Relaxed structures: Y2Ge5

Films of Y2Ge5 with (100) faces were cut to different thicknesses. Each has the bulk's composition, and bare surfaces. The in-plane lattice was held at the bulk's, and all atoms relaxed.

Y2Ge5 (Pmmn), relaxed in PBEsol:
{"group": "Pmmn", "origin": 2, "cell": {"a": 3.891, "b": 4.0, "c": 18.222}, "sites": [["Ge", "2a", 0.25, 0.25, 0.1706], ["Ge", "2a", 0.25, 0.25, 0.4312], ["Ge", "2a", 0.25, 0.25, 0.5671], ["Ge", "2b", 0.25, 0.75, 0.739], ["Ge", "2b", 0.25, 0.75, 0.9972], ["Y", "2a", 0.25, 0.25, 0.8727], ["Y", "2b", 0.25, 0.75, 0.3098]]}

The (100) surface of Y2Ge5 (Pmmn), 3.9 Å film, relaxed in r2SCAN:
14
Lattice="3.9989 0 0 0 18.85 0 0 0 14.9453" pbc="T T F"
Ge 0 4.291 5.588
Y 1.999 2.237 5.762
Ge 1.999 8.653 6.472
Ge 1.999 11.068 7.021
Ge 1.999 15.581 7.026
Ge 0 0.656 7.083
Y 1.999 5.575 7.345
Y 0 13.275 7.6
Ge 0 3.269 7.919
Ge 0 7.782 7.924
Ge 1.999 18.194 7.863
Ge 0 10.197 8.473
Y 0 16.613 9.184
Ge 1.999 14.559 9.357

The (100) surface of Y2Ge5 (Pmmn), 3.9 Å film, relaxed in PBEsol:
14
Lattice="4.0003 0 0 0 18.2215 0 0 0 14.9453" pbc="T T F"
Ge 0 4.213 5.609
Y 2 2.18 5.758
Ge 2 8.303 6.53
Ge 2 10.734 6.919
Ge 2 15.07 7.01
Ge 0 0.654 7.089
Y 2 5.37 7.437
Y 0 12.852 7.508
Ge 0 3.152 7.935
Ge 2 17.567 7.857
Ge 0 7.487 8.026
Ge 0 9.918 8.415
Y 0 16.042 9.187
Ge 2 14.008 9.336

The (100) surface of Y2Ge5 (Pmmn), 5.8 Å film, relaxed in r2SCAN:
21
Lattice="3.9989 0 0 0 18.85 0 0 0 16.8905" pbc="T T F"
Ge 1.999 15.13 6.337
Ge 0 4.724 6.37
Y 0 12.995 6.403
Y 1.999 2.573 6.475
Ge 1.999 10.805 6.533
Ge 1.999 8.362 6.705
Ge 0 0.333 6.961
Ge 0 3.413 8.445
Y 1.999 5.88 8.445
Ge 0 8.259 8.445
Ge 0 10.764 8.445
Ge 1.999 13.905 8.445
Y 0 16.298 8.445
Ge 1.999 18.487 8.445
Ge 0 0.333 9.93
Ge 1.999 8.362 10.185
Y 1.999 2.573 10.415
Ge 1.999 10.805 10.357
Ge 0 4.724 10.521
Y 0 12.995 10.488
Ge 1.999 15.13 10.554

The (100) surface of Y2Ge5 (Pmmn), 5.8 Å film, relaxed in PBEsol:
21
Lattice="4.0003 0 0 0 18.2215 0 0 0 16.8905" pbc="T T F"
Y 2 2.468 6.443
Ge 0 4.579 6.407
Y 0 12.627 6.398
Ge 2 14.732 6.37
Ge 2 10.483 6.552
Ge 2 8.021 6.729
Ge 0 0.301 6.923
Ge 0 3.149 8.445
Y 2 5.601 8.445
Ge 0 7.93 8.445
Ge 0 10.45 8.445
Ge 2 13.4 8.445
Y 0 15.774 8.445
Ge 2 17.899 8.445
Ge 0 0.301 9.968
Ge 2 8.021 10.161
Ge 2 10.483 10.339
Y 2 2.468 10.448
Ge 0 4.579 10.484
Y 0 12.627 10.493
Ge 2 14.732 10.52

The (100) surface of Y2Ge5 (Pmmn), 7.8 Å film, relaxed in r2SCAN:
28
Lattice="3.9989 0 0 0 18.85 0 0 0 18.8358" pbc="T T F"
Y 1.999 2.723 5.714
Ge 0 4.782 5.894
Ge 1.999 8.876 6.494
Ge 0 0.627 6.636
Ge 1.999 11.329 6.79
Ge 1.999 15.777 6.948
Y 0 13.544 7.078
Ge 1.999 18.32 7.609
Ge 0 3.119 7.761
Y 1.999 5.983 7.856
Ge 0 8.274 7.998
Ge 0 10.769 8.411
Ge 1.999 14.318 9.052
Y 0 16.884 9.214
Y 1.999 1.966 9.622
Ge 0 4.532 9.784
Ge 1.999 8.081 10.425
Ge 1.999 10.575 10.838
Y 0 12.867 10.98
Ge 1.999 15.731 11.075
Ge 0 0.53 11.227
Y 1.999 5.306 11.758
Ge 0 3.073 11.887
Ge 0 7.521 12.046
Ge 1.999 18.223 12.2
Ge 0 9.974 12.341
Ge 1.999 14.068 12.942
Y 0 16.127 13.122

The (100) surface of Y2Ge5 (Pmmn), 7.8 Å film, relaxed in PBEsol:
28
Lattice="4.0003 0 0 0 18.2215 0 0 0 18.8358" pbc="T T F"
Y 2 2.595 5.741
Ge 0 4.671 5.83
Ge 2 8.456 6.564
Ge 0 0.617 6.688
Ge 2 10.898 6.842
Ge 2 15.245 6.975
Y 0 13.085 7.069
Ge 2 17.731 7.698
Ge 0 3.087 7.756
Y 2 5.702 7.844
Ge 0 7.936 8.144
Ge 0 10.425 8.516
Ge 2 13.725 9.044
Y 0 16.27 9.222
Y 2 1.952 9.613
Ge 0 4.496 9.792
Ge 2 7.796 10.319
Ge 2 10.286 10.691
Y 0 12.519 10.991
Ge 0 0.49 11.138
Ge 2 15.135 11.08
Y 2 5.137 11.767
Ge 0 2.976 11.861
Ge 0 7.323 11.994
Ge 2 17.605 12.148
Ge 0 9.766 12.271
Ge 2 13.551 13.005
Y 0 15.627 13.095

The (100) surface of Y2Ge5 (Pmmn), 9.7 Å film, relaxed in r2SCAN:
35
Lattice="3.9989 0 0 0 18.85 0 0 0 20.781" pbc="T T F"
Ge 0 4.649 6.333
Ge 1.999 15.211 6.334
Y 1.999 2.476 6.505
Ge 1.999 10.839 6.543
Y 0 13.039 6.46
Ge 1.999 8.387 6.711
Ge 0 0.224 6.849
Y 1.999 5.891 8.315
Ge 0 10.641 8.326
Y 0 16.415 8.325
Ge 0 8.141 8.405
Ge 1.999 13.947 8.449
Ge 1.999 18.772 8.39
Ge 0 3.403 8.459
Ge 0 0.005 10.391
Y 1.999 2.383 10.391
Ge 0 5.004 10.391
Ge 1.999 8.175 10.391
Ge 1.999 10.676 10.391
Y 0 12.94 10.391
Ge 1.999 15.551 10.391
Ge 0 3.403 12.322
Ge 1.999 13.947 12.332
Ge 0 8.141 12.376
Ge 1.999 18.772 12.391
Y 1.999 5.891 12.466
Ge 0 10.641 12.455
Y 0 16.415 12.456
Ge 0 0.224 13.932
Ge 1.999 8.387 14.07
Ge 1.999 10.839 14.238
Y 1.999 2.476 14.276
Y 0 13.039 14.321
Ge 0 4.649 14.448
Ge 1.999 15.211 14.447

The (100) surface of Y2Ge5 (Pmmn), 9.7 Å film, relaxed in PBEsol:
35
Lattice="4.0003 0 0 0 18.2215 0 0 0 20.781" pbc="T T F"
Ge 0 4.511 6.358
Ge 2 14.817 6.352
Y 2 2.382 6.456
Y 0 12.662 6.469
Ge 2 10.517 6.606
Ge 0 0.179 6.818
Ge 2 8.052 6.776
Ge 0 3.144 8.437
Y 2 5.613 8.359
Ge 0 10.334 8.37
Ge 2 13.482 8.447
Y 0 15.874 8.363
Ge 2 18.155 8.409
Ge 0 7.825 8.462
Ge 0 0.02 10.391
Y 2 2.308 10.391
Ge 0 4.781 10.391
Ge 2 7.852 10.391
Ge 2 10.372 10.391
Y 0 12.593 10.391
Ge 2 15.155 10.391
Ge 0 3.144 12.344
Ge 0 7.825 12.319
Ge 2 13.482 12.334
Y 2 5.613 12.422
Ge 0 10.334 12.411
Y 0 15.874 12.418
Ge 2 18.155 12.372
Ge 0 0.179 13.964
Ge 2 8.052 14.005
Ge 2 10.517 14.175
Y 2 2.382 14.325
Y 0 12.662 14.312
Ge 0 4.511 14.423
Ge 2 14.817 14.429
